Relaxed structures: P-421m BaS3(001) on F-43m InP(110)

3 cells of BaS3(001) on 6 of InP(110), with [010] along [1-1-2]; the film is strained by +5.0% and −1.1% in the plane and −1.0% along its normal. The learned potential PET-MAD placed the film on the substrate, for up to three pairs of terminations. DFT then relaxed up to 6 Å on each side of the interface, with the rest of the substrate held and the rest of the film rigid, and the same atoms of each slab alone.

The interface (30 Ba, 66 In, 66 P and 90 S atoms), relaxed in r2SCAN+rVV10:
252
Lattice="4.162 5.886 0 -16.6482 11.772 0 0 0 57.6" pbc="T T F"
P -2.083 4.235 7.298
P 2.079 4.235 7.298
P -10.407 10.121 7.298
P -6.245 10.121 7.298
P -2.083 10.121 7.298
P -10.407 16.007 7.298
In -4.165 5.468 7.959
In -0.003 5.468 7.959
In -12.489 11.354 7.959
In -8.327 11.354 7.959
In -4.165 11.354 7.959
In -12.489 17.24 7.959
In -2.079 2.93 9.519
In -10.403 8.816 9.519
In -6.241 8.816 9.519
In -2.079 8.816 9.519
In -14.565 14.702 9.519
In -10.403 14.702 9.519
P 0.002 1.466 9.618
P -8.322 7.352 9.618
P -4.16 7.352 9.618
P 0.002 7.352 9.618
P -12.484 13.238 9.618
P -8.322 13.238 9.618
P -2.08 4.383 11.652
P 2.082 4.383 11.652
In -4.16 5.865 11.712
In 0.002 5.865 11.712
P -10.404 10.269 11.652
P -6.242 10.269 11.652
P -2.08 10.269 11.652
In -12.484 11.752 11.712
In -8.322 11.752 11.712
In -4.16 11.752 11.712
P -10.404 16.155 11.652
In -12.484 17.637 11.712
P 0 1.472 13.759
In -2.081 2.943 13.759
In 2.081 2.943 13.759
P -8.324 7.357 13.759
P -4.162 7.357 13.759
P 0 7.357 13.759
In -10.405 8.829 13.759
In -6.243 8.829 13.759
In -2.081 8.829 13.759
P -12.486 13.243 13.759
P -8.324 13.243 13.759
In -10.405 14.715 13.759
In 0 0 15.839
P -6.243 4.414 15.839
P -2.081 4.415 15.839
P 2.081 4.415 15.839
In -8.324 5.886 15.839
In -4.162 5.886 15.839
In 0 5.886 15.839
P -14.567 10.3 15.839
P -10.405 10.3 15.839
P -6.243 10.3 15.839
In -12.486 11.772 15.839
In -8.324 11.772 15.839
P 0 1.472 17.921
In -2.081 2.943 17.921
In 2.081 2.943 17.921
P -8.324 7.357 17.921
P -4.162 7.357 17.921
P 0 7.357 17.921
In -10.405 8.829 17.921
In -6.243 8.829 17.921
In -2.081 8.829 17.921
P -12.486 13.243 17.921
P -8.324 13.243 17.921
In -10.405 14.715 17.921
In 0 0 20.002
P -6.243 4.414 20.002
P -2.081 4.415 20.002
P 2.081 4.415 20.002
In -8.324 5.886 20.002
In -4.162 5.886 20.002
In 0 5.886 20.002
P -14.567 10.3 20.002
P -10.405 10.3 20.002
P -6.243 10.3 20.002
In -12.486 11.772 20.002
In -8.324 11.772 20.002
P 0 1.472 22.083
In -2.081 2.943 22.083
In 2.081 2.943 22.083
P -8.324 7.357 22.083
P -4.162 7.357 22.083
P 0 7.357 22.083
In -10.405 8.829 22.083
In -6.243 8.829 22.083
In -2.081 8.829 22.083
P -12.486 13.243 22.083
P -8.324 13.243 22.083
In -10.405 14.715 22.083
In 0.007 5.833 24.116
In -4.156 5.853 24.133
In 4.137 5.857 24.134
In -4.164 11.739 24.126
In -12.462 11.77 24.14
In -8.345 11.789 24.146
P 2.072 4.349 24.21
P -2.087 4.367 24.211
P -14.564 10.321 24.19
P -10.389 10.276 24.198
P -6.262 10.295 24.162
P -2.08 10.256 24.207
P -8.37 13.4 26.118
P -0.033 1.421 26.224
P -8.364 7.318 26.196
P 0.029 7.275 26.206
P -4.17 7.351 26.237
In -6.305 8.762 26.205
P -12.415 13.324 26.154
In -2.03 8.759 26.312
In -14.575 14.636 26.343
In -2.082 2.901 26.351
In -10.399 8.88 26.371
In -10.41 14.904 26.424
In -4.106 5.455 27.879
In 0.081 5.505 28.014
In -12.431 11.668 28.032
In -8.503 11.78 28.017
P -6.333 10.422 28.126
In -4.009 11.511 28.058
In -12.604 17.392 28.111
P -1.996 10.05 28.53
P -10.397 10.215 28.543
P 2.081 4.059 28.581
P -2.058 4.224 28.567
P -14.544 10.376 28.629
S -8.449 13.635 29.891
S -6.862 9.622 29.96
S -11.967 13.445 30.004
S 0.171 6.956 30.153
S -0.525 1.19 30.267
S -8.521 6.732 30.279
S -10.167 13.318 31.035
S 1.885 6.643 31.291
S -3.862 10.974 31.463
Ba -11.788 10.592 31.596
Ba -0.395 3.983 31.663
Ba -1.467 8.986 31.771
Ba -12.371 16.013 31.799
Ba -6.217 7.503 32.062
Ba -6.762 11.952 32.054
S -3.302 5.629 32.481
S -14.425 13.437 32.652
S -8.984 9.259 32.821
S -3.046 3.838 33.494
S -14.162 11.584 33.603
S -3.533 7.309 33.693
S -9.309 11.041 33.832
S 1.904 3.33 33.86
S -0.169 6.239 34.031
S -8.713 7.582 34.008
S -0.86 0.92 34.138
S -12.128 8.619 34.073
S -11.401 13.904 34.162
S -6.448 4.835 34.316
S -5.757 9.938 34.27
S 1.551 6.474 35.206
S -9.677 14.257 35.252
S -4.034 10.325 35.386
Ba -0.612 3.475 36.051
Ba -6.161 7.399 36.051
Ba -1.297 8.379 36.061
Ba -11.71 11.323 36.051
Ba -6.847 12.303 36.061
Ba -12.396 16.227 36.061
S -3.383 5.438 36.905
S -8.932 9.362 36.905
S -14.482 13.286 36.905
S 1.91 3.252 38.02
S -3.121 3.702 38.021
S -3.639 7.176 38.02
S -8.67 7.626 38.021
S -9.189 11.101 38.02
S -14.219 11.55 38.021
S -0.937 0.871 38.207
S -6.486 4.795 38.207
S -0.272 6.08 38.212
S -12.036 8.719 38.207
S -5.822 10.004 38.212
S -11.371 13.928 38.212
S 1.478 6.419 39.303
S -4.071 10.343 39.303
S -9.62 14.267 39.303
Ba -0.612 3.475 40.173
Ba -6.161 7.399 40.173
Ba -1.297 8.379 40.183
Ba -11.71 11.323 40.173
Ba -6.847 12.303 40.183
Ba -12.396 16.227 40.183
S -3.383 5.438 41.027
S -8.932 9.362 41.027
S -14.482 13.286 41.027
S 1.91 3.252 42.142
S -3.121 3.702 42.143
S -3.639 7.176 42.142
S -8.67 7.626 42.143
S -9.189 11.101 42.142
S -14.219 11.55 42.143
S -0.937 0.871 42.329
S -6.486 4.795 42.329
S -0.272 6.08 42.334
S -12.036 8.719 42.329
S -5.822 10.004 42.334
S -11.371 13.928 42.334
S 1.478 6.419 43.425
S -4.071 10.343 43.425
S -9.62 14.267 43.425
Ba -0.612 3.475 44.295
Ba -6.161 7.399 44.295
Ba -1.297 8.379 44.305
Ba -11.71 11.323 44.295
Ba -6.847 12.303 44.305
Ba -12.396 16.227 44.305
S -3.384 5.435 45.135
S -8.933 9.359 45.135
S -14.482 13.283 45.135
S 1.924 3.265 46.243
S -3.135 3.683 46.243
S -3.625 7.189 46.243
S -8.685 7.607 46.243
S -9.174 11.113 46.243
S -14.234 11.531 46.243
S -0.963 0.891 46.526
S -6.512 4.815 46.526
S -0.249 6.063 46.535
S -12.061 8.739 46.526
S -5.798 9.987 46.535
S -11.348 13.911 46.535
S 1.478 6.422 47.628
S -4.071 10.346 47.628
S -9.621 14.27 47.628
Ba -0.606 3.479 48.477
Ba -6.155 7.404 48.477
Ba -1.295 8.385 48.454
Ba -11.705 11.328 48.477
Ba -6.845 12.309 48.454
Ba -12.394 16.233 48.454
S -3.38 5.435 49.093
S -8.929 9.359 49.093
S -14.479 13.283 49.093
S 1.982 3.218 50.258
S -3.184 3.736 50.268
S -3.568 7.142 50.258
S -8.733 7.66 50.268
S -9.117 11.066 50.258
S -14.282 11.584 50.268

The strained slab of P-421m BaS3(001) alone (30 Ba and 90 S atoms), relaxed in r2SCAN+rVV10:
120
Lattice="4.162 5.886 0 -16.6482 11.772 0 0 0 33.6" pbc="T T F"
S -1.016 0.934 6.748
S -6.565 4.859 6.748
S -0.198 6.042 6.745
S -12.115 8.783 6.748
S -5.747 9.966 6.745
S -11.297 13.889 6.745
S 1.473 6.431 7.928
S -4.076 10.355 7.928
S -9.626 14.279 7.928
Ba -0.603 3.489 8.52
Ba -6.152 7.413 8.52
Ba -1.298 8.392 8.485
Ba -11.701 11.337 8.52
Ba -6.848 12.316 8.485
Ba -12.397 16.24 8.485
S -3.379 5.45 9.356
S -8.928 9.374 9.356
S -14.478 13.299 9.356
S -3.136 3.7 10.449
S -8.685 7.624 10.449
S -14.235 11.548 10.449
S 1.927 3.274 10.454
S -3.623 7.198 10.454
S -9.172 11.122 10.454
S -0.959 0.892 10.762
S -6.509 4.816 10.762
S -0.251 6.08 10.762
S -12.058 8.74 10.762
S -5.8 10.004 10.762
S -11.35 13.928 10.762
S 1.476 6.429 11.879
S -4.073 10.353 11.879
S -9.623 14.277 11.879
Ba -0.61 3.486 12.675
Ba -6.16 7.41 12.675
Ba -1.296 8.389 12.684
Ba -11.709 11.334 12.675
Ba -6.845 12.313 12.684
Ba -12.395 16.237 12.684
S -3.381 5.449 13.529
S -8.931 9.373 13.529
S -14.48 13.297 13.529
S 1.912 3.263 14.644
S -3.119 3.712 14.644
S -3.638 7.187 14.644
S -8.668 7.636 14.644
S -9.187 11.111 14.644
S -14.218 11.56 14.644
S -0.935 0.881 14.83
S -6.485 4.805 14.83
S -0.271 6.09 14.836
S -12.034 8.729 14.83
S -5.82 10.014 14.836
S -11.37 13.938 14.836
S 1.48 6.43 15.926
S -4.069 10.354 15.926
S -9.619 14.278 15.926
Ba -0.61 3.486 16.797
Ba -6.16 7.41 16.797
Ba -1.296 8.389 16.806
Ba -11.709 11.334 16.797
Ba -6.845 12.313 16.806
Ba -12.395 16.237 16.806
S -3.381 5.449 17.651
S -8.931 9.373 17.651
S -14.48 13.297 17.651
S 1.912 3.263 18.766
S -3.119 3.712 18.766
S -3.638 7.187 18.766
S -8.668 7.636 18.766
S -9.187 11.111 18.766
S -14.218 11.56 18.766
S -0.935 0.881 18.953
S -6.485 4.805 18.953
S -0.271 6.09 18.958
S -12.034 8.729 18.953
S -5.82 10.014 18.958
S -11.37 13.938 18.958
S 1.48 6.43 20.048
S -4.069 10.354 20.048
S -9.619 14.278 20.048
Ba -0.61 3.486 20.919
Ba -6.16 7.41 20.919
Ba -1.296 8.389 20.928
Ba -11.709 11.334 20.919
Ba -6.845 12.313 20.928
Ba -12.395 16.237 20.928
S -3.382 5.446 21.758
S -8.931 9.37 21.758
S -14.481 13.294 21.758
S 1.926 3.276 22.866
S -3.134 3.694 22.867
S -3.624 7.2 22.866
S -8.683 7.618 22.867
S -9.173 11.124 22.866
S -14.233 11.542 22.867
S -0.961 0.901 23.149
S -6.511 4.825 23.149
S -12.06 8.749 23.149
S -0.247 6.074 23.158
S -5.797 9.998 23.158
S -11.346 13.922 23.158
S 1.48 6.432 24.251
S -4.07 10.357 24.251
S -9.619 14.28 24.251
Ba -0.604 3.49 25.101
Ba -6.154 7.414 25.101
Ba -1.294 8.395 25.078
Ba -11.703 11.338 25.101
Ba -6.843 12.319 25.078
Ba -12.392 16.243 25.078
S -3.378 5.446 25.716
S -8.928 9.37 25.716
S -14.477 13.294 25.716
S 1.983 3.228 26.881
S -3.182 3.746 26.892
S -3.566 7.152 26.881
S -8.731 7.67 26.892
S -9.115 11.076 26.881
S -14.281 11.594 26.892
